Relaxed surfaces of LaNi2Ge2 (I4/mmm)

Miller indices refer to the conventional cell with roughly a = 4.2 Å, c = 9.9 Å. A slab's termination, or an adsorbate's site, needn't be the most stable one. Unless it was free, the lattice is the bulk crystal's, which may come from another functional.

A (103) slab with N added as an adsorbate (Ge12La6NNi12), relaxed in RPBE with the first 16 atoms held:
31
Lattice="2.1253 8.1071 0 -8.5011 0 0 0 0 22.2034" pbc="T T F"
Ni -6.377 1.454 7.07
Ni -2.127 1.454 7.07
Ge -4.252 7.213 7.091
Ge -0.001 7.213 7.091
Ge -4.252 2.428 7.327
Ge -0.001 2.428 7.327
La -6.376 4.878 7.352
La -2.126 4.878 7.352
Ni -4.252 0.019 7.735
Ni -0.002 0.019 7.735
Ni -4.249 6.197 9.339
Ni 0.001 6.197 9.339
Ge -4.251 3.841 9.678
Ge -0.001 3.841 9.678
La -6.376 1.421 9.852
La -2.125 1.421 9.852
Ge -6.373 7.103 10.017
Ge -2.125 7.126 9.97
Ni -6.374 4.753 10.346
Ni -2.127 4.752 10.262
Ni 0.023 2.794 11.934
Ni -4.279 2.865 11.918
Ge -4.266 0.504 12.267
Ge 0.026 0.406 12.366
Ge -2.113 3.626 12.529
Ge -6.392 3.712 12.548
La -0.098 6.107 12.539
Ni -2.117 1.312 12.646
La -4.143 6.07 12.551
Ni -6.374 1.384 12.66
N -2.112 5.34 13.279

A (103) slab with N added as an adsorbate (Ge12La6NNi12), relaxed in RPBE with the first 16 atoms held:
31
Lattice="2.1253 8.1071 0 -8.5011 0 0 0 0 22.2034" pbc="T T F"
Ni -6.377 1.454 7.07
Ni -2.127 1.454 7.07
Ge -4.252 7.213 7.091
Ge -0.001 7.213 7.091
Ge -4.252 2.428 7.327
Ge -0.001 2.428 7.327
La -6.376 4.878 7.352
La -2.126 4.878 7.352
Ni -4.252 0.019 7.735
Ni -0.002 0.019 7.735
Ni -4.249 6.197 9.339
Ni 0.001 6.197 9.339
Ge -4.251 3.841 9.678
Ge -0.001 3.841 9.678
La -6.376 1.421 9.852
La -2.125 1.421 9.852
Ge -6.372 7.106 10.005
Ge -2.124 7.115 9.962
Ni -2.126 4.762 10.285
Ni -6.385 4.749 10.391
Ni 0.04 2.892 11.943
Ni -4.265 2.937 11.993
Ge 0.026 0.488 12.331
Ge -4.247 0.554 12.461
Ge -2.094 3.732 12.481
Ni -2.085 1.428 12.597
Ni -6.38 1.48 12.604
Ge -6.385 3.822 12.643
La -4.098 6.214 12.618
La -0.131 6.232 12.619
N -2.119 6.986 13.387
